Relaxed point defects in SrAlGeH (P3m1)

Each is one defect in a periodic cell, named by the atoms that it adds and removes. Nearby atoms may have rearranged, and its site needn't be the most stable one. Unless it was free, the lattice is the bulk crystal's, which may come from another functional.

Al in place of one Sr atom (Al13Ge12H12Sr11, charge +1), loosely relaxed in r2SCAN:
48
Lattice="8.4813 0 -4.9877 -4.2407 7.345 -4.9877 4.2407 7.345 4.9877" pbc="T T T"
Ge 4.257 4.89 -7.097
Ge 2.088 8.556 -7.099
Ge 6.357 8.602 -7.084
Sr 2.151 3.73 -4.996
Sr 8.437 7.348 -4.998
Sr 2.167 10.981 -4.988
Sr 6.38 3.67 -4.939
Sr 4.26 7.347 -4.932
Sr 0.006 7.352 -4.927
Sr 6.384 11.039 -4.927
H 8.456 2.389 -4.471
H 6.409 13.453 -4.451
H 2.111 6.13 -4.394
H 6.354 6.083 -4.398
H -2.098 6.153 -4.449
H 4.273 9.782 -4.392
H 4.157 2.351 -4.341
H 8.591 9.756 -4.349
H -0.026 9.889 -4.345
Al 8.465 2.337 -2.775
Al -2.204 6.188 -2.763
Al 6.444 13.504 -2.756
Al 2.098 6.116 -2.671
Al 6.367 6.104 -2.675
Al 4.246 9.805 -2.673
Al 4.259 2.451 -2.625
Al -0.019 9.778 -2.622
Al 8.461 9.818 -2.632
Ge 10.662 8.533 -2.263
Ge 2.035 1.181 -2.226
Ge 8.475 4.832 -2.201
Ge -0.053 4.928 -2.192
Ge 4.218 4.89 -2.162
Ge 2.115 8.586 -2.169
Ge 6.376 8.559 -2.162
Ge 0.01 12.331 -2.247
Ge 4.293 12.269 -2.202
Sr 2.056 3.629 0.008
Sr 4.26 7.345 -0.032
Sr 8.58 7.311 0.004
Sr 2.136 11.118 0.002
H 2.106 6.091 0.487
H 6.399 6.111 0.486
H 4.244 9.8 0.488
Al 2.051 6.076 2.189
Al 6.437 6.087 2.194
Al 4.231 9.878 2.191
Al 4.225 7.365 3.762

One H vacancy (Al27Ge27H26Sr27, charge +1), relaxed in r2SCAN:
107
Lattice="-6.361 -11.0176 0 -12.722 0 0 0 0 -14.9632" pbc="T T T"
H -14.841 -8.581 -14.436
H -10.607 -8.585 -14.436
H -12.726 -4.901 -14.448
H -8.479 -4.892 -14.437
H -4.249 -4.894 -14.436
H -10.595 -1.224 -14.434
H -6.364 -1.227 -14.448
H -2.135 -1.226 -14.436
Al -14.82 -8.56 -12.71
Al -10.611 -8.56 -12.708
Al -12.717 -4.898 -12.72
Al -8.493 -4.888 -12.708
Al -4.22 -4.887 -12.709
Al -10.597 -1.244 -12.707
Al -6.356 -1.225 -12.718
Al -2.115 -1.244 -12.708
Al -6.357 -8.565 -12.462
Ge -16.966 -9.788 -12.29
Ge -8.464 -9.789 -12.282
Ge -6.357 -6.126 -12.283
Ge -12.715 -9.8 -12.195
Ge -14.832 -6.118 -12.204
Ge -10.6 -6.118 -12.202
Ge -12.715 -2.455 -12.204
Ge -8.471 -2.445 -12.193
Ge -4.24 -2.444 -12.195
Sr -16.937 -7.33 -9.975
Sr -12.722 -7.344 -9.999
Sr -8.505 -7.331 -9.974
Sr -14.84 -3.676 -9.998
Sr -10.603 -3.676 -9.998
Sr -6.36 -3.665 -9.993
Sr -12.722 -0.029 -9.978
Sr -8.469 -0.007 -9.997
Sr -4.251 -0.004 -10
H -14.845 -8.571 -9.465
H -10.605 -8.571 -9.465
H -6.366 -8.571 -9.485
H -12.726 -4.901 -9.452
H -8.487 -4.899 -9.461
H -4.241 -4.9 -9.462
H -10.606 -1.229 -9.465
H -6.358 -1.225 -9.452
H -2.121 -1.228 -9.466
Al -14.836 -8.569 -7.727
Al -10.594 -8.57 -7.726
Al -6.354 -8.569 -7.736
Al -12.714 -4.897 -7.722
Al -8.474 -4.897 -7.725
Al -4.234 -4.897 -7.724
Al -10.594 -1.224 -7.727
Al -6.353 -1.223 -7.719
Al -2.114 -1.223 -7.727
Ge -16.957 -9.791 -7.234
Ge -12.714 -9.789 -7.231
Ge -8.471 -9.791 -7.233
Ge -14.835 -6.12 -7.222
Ge -10.591 -6.121 -7.224
Ge -6.352 -6.122 -7.234
Ge -12.714 -2.445 -7.223
Ge -8.474 -2.447 -7.23
Ge -4.23 -2.448 -7.228
Sr -6.358 -11.013 -5.019
Sr -12.719 -7.349 -5.017
Sr -8.473 -7.35 -5.018
Sr -4.244 -7.349 -5.018
Sr -10.595 -3.669 -5.018
Sr -6.359 -3.67 -5.028
Sr -2.122 -3.67 -5.015
Sr -8.479 0.001 -5.023
Sr -4.237 -0.002 -5.024
H -14.861 -8.572 -4.452
H -10.593 -8.571 -4.455
H -6.362 -8.572 -4.458
H -12.729 -4.898 -4.457
H -8.474 -4.911 -4.453
H -4.255 -4.91 -4.453
H -10.609 -1.214 -4.454
H -6.365 -1.226 -4.473
H -2.12 -1.214 -4.454
Al -14.839 -8.571 -2.727
Al -10.592 -8.572 -2.728
Al -6.354 -8.57 -2.728
Al -12.713 -4.894 -2.732
Al -8.467 -4.897 -2.727
Al -4.238 -4.898 -2.727
Al -10.592 -1.217 -2.727
Al -6.354 -1.224 -2.742
Al -2.113 -1.219 -2.728
Ge -16.964 -9.785 -2.197
Ge -12.713 -9.793 -2.233
Ge -8.463 -9.785 -2.204
Ge -14.832 -6.117 -2.231
Ge -10.593 -6.117 -2.23
Ge -6.351 -6.134 -2.193
Ge -12.712 -2.445 -2.23
Ge -8.472 -2.446 -2.23
Ge -4.233 -2.446 -2.234
Sr -16.901 -7.312 -0.047
Sr -12.719 -7.343 -0.045
Sr -8.536 -7.312 -0.044
Sr -14.836 -3.674 -0.046
Sr -10.599 -3.673 -0.039
Sr -6.358 -3.669 -0.04
Sr -12.72 -0.068 -0.038
Sr -8.475 -0.002 -0.041
Sr -4.243 -0.004 -0.04

One H vacancy (Al27Ge27H26Sr27, charge -1), relaxed in r2SCAN:
107
Lattice="-6.361 -11.0176 0 -12.722 0 0 0 0 -14.9632" pbc="T T T"
H -14.84 -8.571 -14.422
H -10.618 -8.571 -14.421
H -12.727 -4.899 -14.42
H -8.489 -4.898 -14.421
H -4.247 -4.899 -14.422
H -10.608 -1.237 -14.426
H -6.37 -1.228 -14.417
H -2.128 -1.235 -14.425
Al -6.357 -8.567 -12.919
Al -14.849 -8.577 -12.687
Al -10.592 -8.579 -12.687
Al -12.717 -4.896 -12.687
Al -8.466 -4.902 -12.691
Al -4.249 -4.903 -12.69
Al -10.597 -1.212 -12.694
Al -6.36 -1.225 -12.685
Al -2.121 -1.213 -12.692
Ge -16.968 -9.784 -12.181
Ge -12.72 -9.791 -12.187
Ge -8.467 -9.785 -12.191
Ge -14.839 -6.121 -12.19
Ge -10.594 -6.123 -12.192
Ge -6.354 -6.133 -12.172
Ge -12.718 -2.443 -12.189
Ge -8.481 -2.45 -12.189
Ge -4.235 -2.449 -12.187
Sr -14.845 -11.016 -9.99
Sr -6.361 -10.991 -10.021
Sr -8.458 -7.361 -10.027
Sr -4.266 -7.359 -10.022
Sr -12.721 -7.345 -9.993
Sr -10.602 -3.673 -9.991
Sr -6.361 -3.677 -9.995
Sr -2.121 -3.672 -9.994
Sr -4.242 -0.004 -9.991
H -14.853 -8.573 -9.433
H -10.604 -8.577 -9.436
H -6.366 -8.572 -9.423
H -12.73 -4.899 -9.433
H -8.482 -4.909 -9.438
H -4.253 -4.905 -9.435
H -10.612 -1.22 -9.435
H -6.37 -1.23 -9.446
H -2.127 -1.222 -9.436
Al -14.843 -8.566 -7.707
Al -10.595 -8.567 -7.709
Al -6.358 -8.569 -7.704
Al -12.72 -4.897 -7.701
Al -8.479 -4.904 -7.71
Al -4.237 -4.901 -7.709
Al -10.603 -1.221 -7.708
Al -6.359 -1.225 -7.714
Al -2.112 -1.222 -7.709
Ge -16.959 -9.791 -7.191
Ge -12.717 -9.791 -7.202
Ge -8.477 -9.792 -7.192
Ge -14.839 -6.12 -7.193
Ge -10.599 -6.12 -7.195
Ge -6.357 -6.121 -7.191
Ge -12.718 -2.446 -7.195
Ge -8.479 -2.449 -7.207
Ge -4.236 -2.447 -7.206
Sr -6.363 -11.008 -4.977
Sr -8.474 -7.351 -4.978
Sr -4.255 -7.353 -4.977
Sr -12.724 -7.342 -5.003
Sr -14.839 -3.678 -5.004
Sr -10.609 -3.678 -5.004
Sr -6.364 -3.674 -4.999
Sr -8.486 -0.002 -5.002
Sr -4.245 -0.001 -4.998
H -14.842 -8.573 -4.457
H -10.614 -8.576 -4.454
H -12.728 -4.902 -4.468
H -8.49 -4.894 -4.457
H -4.245 -4.895 -4.456
H -10.607 -1.235 -4.455
H -2.133 -1.233 -4.452
H -6.371 -8.574 -4.388
H -6.37 -1.229 -4.446
Al -14.834 -8.573 -2.725
Al -10.603 -8.573 -2.722
Al -12.72 -4.896 -2.73
Al -8.478 -4.893 -2.723
Al -4.239 -4.892 -2.724
Al -10.596 -1.228 -2.723
Al -6.36 -1.225 -2.714
Al -2.125 -1.227 -2.722
Al -6.359 -8.57 -2.634
Ge -16.941 -9.803 -2.229
Ge -12.718 -9.794 -2.212
Ge -8.496 -9.803 -2.213
Ge -14.836 -6.119 -2.227
Ge -10.6 -6.119 -2.231
Ge -6.358 -6.1 -2.226
Ge -12.72 -2.45 -2.225
Ge -8.478 -2.448 -2.212
Ge -4.239 -2.448 -2.211
Sr -8.487 -7.352 -0.013
Sr -16.962 -7.348 -0.014
Sr -12.723 -7.346 -0.001
Sr -10.603 -3.674 -0.005
Sr -6.362 -3.675 0
Sr -2.122 -3.674 -0.001
Sr -8.485 0 -0.001
Sr -4.243 -0.002 0
Sr -0.005 0.001 -0.017

Al in place of one Ge atom (Al28Ge26H27Sr27, charge -1), relaxed in r2SCAN:
108
Lattice="-6.361 -11.0176 0 -12.722 0 0 0 0 -14.9632" pbc="T T T"
Sr -19.071 -11.01 -14.952
Sr -6.367 -3.675 -14.961
Sr -14.868 -11.007 -14.95
Sr -16.967 -7.371 -14.95
H -10.609 -8.569 -14.431
H -14.782 -8.531 -14.448
H -6.433 -8.539 -14.446
H -12.725 -4.9 -14.432
H -8.489 -4.901 -14.429
H -4.248 -4.904 -14.418
H -10.614 -1.302 -14.444
H -6.373 -1.224 -14.418
H -2.127 -1.225 -14.417
Al -14.817 -8.556 -12.697
Al -10.597 -8.576 -12.697
Al -6.376 -8.561 -12.696
Al -12.722 -4.893 -12.697
Al -8.47 -4.893 -12.695
Al -4.238 -4.902 -12.688
Al -10.601 -1.246 -12.695
Al -6.364 -1.222 -12.688
Al -2.116 -1.222 -12.687
Al -16.955 -9.792 -12.229
Ge -12.698 -9.787 -12.187
Ge -8.496 -9.786 -12.183
Ge -14.822 -6.104 -12.187
Ge -10.596 -6.12 -12.188
Ge -6.37 -6.11 -12.188
Ge -12.723 -2.467 -12.183
Ge -8.475 -2.466 -12.189
Ge -4.239 -2.449 -12.185
Sr -4.245 -7.352 -10.008
Sr -12.727 -7.347 -9.989
Sr -8.484 -7.348 -9.991
Sr -10.606 -3.673 -9.991
Sr -6.369 -3.676 -9.997
Sr -2.124 -3.676 -9.995
Sr -8.49 0 -10.005
Sr -4.247 0 -9.994
Sr -0.002 0.001 -10.007
H -14.838 -8.566 -9.419
H -10.609 -8.572 -9.428
H -6.379 -8.566 -9.419
H -12.729 -4.899 -9.428
H -8.49 -4.9 -9.428
H -4.25 -4.893 -9.437
H -10.611 -1.239 -9.42
H -6.364 -1.231 -9.437
H -2.135 -1.23 -9.436
Al -14.835 -8.568 -7.701
Al -10.596 -8.57 -7.699
Al -6.358 -8.568 -7.701
Al -12.719 -4.896 -7.699
Al -8.477 -4.896 -7.7
Al -4.237 -4.897 -7.709
Al -10.599 -1.226 -7.701
Al -6.358 -1.225 -7.709
Al -2.116 -1.224 -7.708
Ge -16.956 -9.793 -7.188
Ge -12.713 -9.795 -7.188
Ge -8.477 -9.794 -7.186
Ge -14.837 -6.118 -7.187
Ge -10.597 -6.12 -7.19
Ge -6.356 -6.117 -7.187
Ge -12.721 -2.449 -7.187
Ge -8.474 -2.448 -7.188
Ge -4.235 -2.448 -7.193
Sr -12.728 -7.347 -4.998
Sr -8.486 -7.347 -4.998
Sr -4.246 -7.346 -4.995
Sr -10.607 -3.674 -4.997
Sr -6.363 -3.673 -4.997
Sr -2.129 -3.673 -4.997
Sr -8.485 -0.003 -4.994
Sr -4.247 -0.006 -4.999
Sr -0.006 -0.002 -4.995
H -10.61 -8.576 -4.451
H -12.734 -4.899 -4.45
H -8.487 -4.898 -4.451
H -14.848 -8.57 -4.439
H -6.373 -8.571 -4.44
H -4.25 -4.895 -4.443
H -10.611 -1.23 -4.44
H -6.365 -1.229 -4.443
H -2.133 -1.23 -4.443
Al -14.835 -8.566 -2.705
Al -10.597 -8.571 -2.72
Al -6.36 -8.567 -2.706
Al -12.72 -4.896 -2.719
Al -8.475 -4.896 -2.72
Al -4.237 -4.897 -2.71
Al -10.598 -1.228 -2.706
Al -6.358 -1.224 -2.709
Al -2.116 -1.224 -2.711
Ge -16.957 -9.792 -2.221
Ge -12.713 -9.794 -2.213
Ge -8.478 -9.794 -2.211
Ge -14.837 -6.115 -2.213
Ge -10.595 -6.12 -2.231
Ge -6.356 -6.116 -2.213
Ge -12.72 -2.449 -2.212
Ge -8.473 -2.45 -2.213
Ge -4.236 -2.447 -2.207
Sr -12.712 -7.338 -0.012
Sr -8.5 -7.34 -0.01
Sr -10.606 -3.69 -0.011
Sr -2.125 -3.677 0
Sr -4.248 -0.001 0.001
